Relaxed surfaces of NiZn4 (I4/m)

Miller indices refer to the conventional cell with roughly a = 6.0 Å, c = 3.7 Å. A slab's termination, or an adsorbate's site, needn't be the most stable one. Unless it was free, the lattice is the bulk crystal's, which may come from another functional.

A (121) slab (4 Ni and 16 Zn atoms), relaxed in RPBE:
20
Lattice="4.7083 0 0 2.2313 6.7235 0 0 0 20.6882" pbc="T T F"
Zn 0.821 1.493 6.845
Zn 3.168 2.8 6.765
Zn 3.102 5.404 6.902
Zn 5.477 6.718 6.895
Ni 5.475 4.094 7.195
Zn 2.325 1.313 9.246
Zn 4.71 2.605 9.201
Zn 2.273 4.08 9.221
Zn 4.606 5.429 9.185
Ni 6.925 6.71 9.287
Zn 3.871 1.318 11.442
Ni 1.502 2.645 11.401
Zn 1.486 0.026 11.488
Zn 3.821 3.926 11.503
Zn 6.154 5.275 11.467
Ni 2.953 5.261 13.493
Zn 0.667 1.138 13.844
Zn 2.951 2.637 13.793
Zn 5.325 3.951 13.786
Zn 5.259 6.555 13.923

A (121) slab with Cl added as an adsorbate (1 Cl, 8 Ni and 32 Zn atoms), relaxed in RPBE with the first 20 atoms held:
41
Lattice="-2.477 6.7235 0 -9.4166 0 0 0 0 20.6882" pbc="T T F"
Zn -6.249 2.8 5.515
Zn -1.54 2.8 5.515
Zn -8.596 1.493 5.595
Zn -3.887 1.493 5.595
Zn -8.648 6.718 5.645
Zn -3.94 6.718 5.645
Zn -11.023 5.404 5.652
Zn -6.315 5.404 5.652
Ni -8.65 4.094 5.945
Ni -3.942 4.094 5.945
Zn -9.519 5.429 7.935
Zn -4.811 5.429 7.935
Zn -7.092 1.313 7.996
Zn -2.384 1.313 7.996
Zn -9.415 2.605 7.951
Zn -4.707 2.605 7.951
Zn -7.144 4.08 7.971
Zn -2.436 4.08 7.971
Ni -7.2 6.71 8.037
Ni -2.492 6.71 8.037
Zn -0.824 1.316 10.139
Ni -7.896 2.63 10.105
Zn -3.22 0.009 10.175
Zn -5.56 1.301 10.154
Zn -5.591 3.9 10.231
Zn -7.957 5.268 10.189
Ni -3.199 2.649 10.32
Zn -10.311 3.933 10.278
Zn -3.26 5.263 10.268
Zn -10.42 6.72 10.275
Ni -6.436 5.247 12.218
Ni -11.133 5.268 12.335
Zn -4.081 1.123 12.492
Zn -1.682 2.559 12.511
Zn -8.691 3.915 12.45
Zn -8.749 1.149 12.604
Zn -6.45 2.573 12.558
Zn -4.203 3.93 12.564
Zn -4.212 6.6 12.586
Zn -8.842 6.529 12.665
Cl -2.446 4.32 14.4

A (121) slab with Cl added as an adsorbate (1 Cl, 8 Ni and 32 Zn atoms), relaxed in RPBE with the first 20 atoms held:
41
Lattice="-2.477 6.7235 0 -9.4166 0 0 0 0 20.6882" pbc="T T F"
Zn -6.249 2.8 5.515
Zn -1.54 2.8 5.515
Zn -8.596 1.493 5.595
Zn -3.887 1.493 5.595
Zn -8.648 6.718 5.645
Zn -3.94 6.718 5.645
Zn -11.023 5.404 5.652
Zn -6.315 5.404 5.652
Ni -8.65 4.094 5.945
Ni -3.942 4.094 5.945
Zn -9.519 5.429 7.935
Zn -4.811 5.429 7.935
Zn -7.092 1.313 7.996
Zn -2.384 1.313 7.996
Zn -9.415 2.605 7.951
Zn -4.707 2.605 7.951
Zn -7.144 4.08 7.971
Zn -2.436 4.08 7.971
Ni -7.2 6.71 8.037
Ni -2.492 6.71 8.037
Zn -5.563 1.334 10.141
Ni -7.934 2.634 10.125
Ni -3.197 2.621 10.135
Zn -7.943 0.024 10.196
Zn -0.839 1.325 10.175
Zn -10.285 3.942 10.208
Zn -7.939 5.288 10.226
Zn -3.267 5.27 10.2
Zn -3.209 0.019 10.272
Zn -5.62 3.952 10.285
Ni -11.129 5.282 12.215
Ni -6.483 5.315 12.312
Zn -8.692 1.264 12.535
Zn -4.139 1.315 12.471
Zn -1.68 2.686 12.485
Zn -8.792 4.01 12.529
Zn -3.997 3.95 12.46
Zn -6.458 2.703 12.563
Zn -8.917 6.622 12.565
Zn -3.887 6.566 12.739
Cl -5.796 6.375 14.339

A (121) slab with OH added as an adsorbate (1 H, 8 Ni, 1 O and 32 Zn atoms), relaxed in RPBE with the first 20 atoms held:
42
Lattice="-2.477 6.7235 0 -9.4166 0 0 0 0 20.6882" pbc="T T F"
Zn -6.249 2.8 5.515
Zn -1.54 2.8 5.515
Zn -8.596 1.493 5.595
Zn -3.887 1.493 5.595
Zn -8.648 6.718 5.645
Zn -3.94 6.718 5.645
Zn -11.023 5.404 5.652
Zn -6.315 5.404 5.652
Ni -8.65 4.094 5.945
Ni -3.942 4.094 5.945
Zn -9.519 5.429 7.935
Zn -4.811 5.429 7.935
Zn -7.092 1.313 7.996
Zn -2.384 1.313 7.996
Zn -9.415 2.605 7.951
Zn -4.707 2.605 7.951
Zn -7.144 4.08 7.971
Zn -2.436 4.08 7.971
Ni -7.2 6.71 8.037
Ni -2.492 6.71 8.037
Zn -5.568 1.335 10.139
Zn -7.93 0.019 10.196
Zn -3.197 0.039 10.234
Zn -0.831 1.312 10.214
Ni -7.953 2.645 10.206
Ni -3.198 2.636 10.232
Zn -10.303 3.917 10.213
Zn -5.613 3.933 10.218
Zn -7.959 5.318 10.176
Zn -3.273 5.277 10.215
Ni -11.121 5.316 12.19
Ni -6.458 5.3 12.225
Zn -8.77 4.03 12.423
Zn -8.552 1.139 12.536
Zn -4.12 1.161 12.473
Zn -6.48 2.687 12.538
Zn -4.189 3.878 12.522
Zn -1.851 2.888 12.563
Zn -4.184 6.36 12.709
Zn -8.815 6.558 12.716
O -0.975 1.359 13.683
H -0.974 1.428 14.654

A (121) slab with OH added as an adsorbate (1 H, 8 Ni, 1 O and 32 Zn atoms), relaxed in RPBE with the first 20 atoms held:
42
Lattice="-2.477 6.7235 0 -9.4166 0 0 0 0 20.6882" pbc="T T F"
Zn -6.249 2.8 5.515
Zn -1.54 2.8 5.515
Zn -8.596 1.493 5.595
Zn -3.887 1.493 5.595
Zn -8.648 6.718 5.645
Zn -3.94 6.718 5.645
Zn -11.023 5.404 5.652
Zn -6.315 5.404 5.652
Ni -8.65 4.094 5.945
Ni -3.942 4.094 5.945
Zn -9.519 5.429 7.935
Zn -4.811 5.429 7.935
Zn -7.092 1.313 7.996
Zn -2.384 1.313 7.996
Zn -9.415 2.605 7.951
Zn -4.707 2.605 7.951
Zn -7.144 4.08 7.971
Zn -2.436 4.08 7.971
Ni -7.2 6.71 8.037
Ni -2.492 6.71 8.037
Ni -7.93 2.659 10.078
Zn -7.914 0.064 10.225
Zn -5.519 1.332 10.209
Zn -0.841 1.314 10.193
Ni -3.164 2.675 10.223
Zn -10.279 3.929 10.218
Zn -5.594 3.92 10.207
Zn -7.966 5.283 10.206
Zn -3.255 5.279 10.165
Zn -3.239 0.048 10.288
Ni -6.444 5.147 12.239
Ni -11.178 5.247 12.169
Zn -6.579 2.554 12.443
Zn -1.603 2.657 12.529
Zn -4.177 3.907 12.491
Zn -8.77 3.962 12.541
Zn -8.826 1.111 12.622
Zn -4.146 6.444 12.558
Zn -9.015 6.524 12.707
Zn -4.197 0.823 12.793
O -3.328 2.406 13.796
H -3.319 2.469 14.767
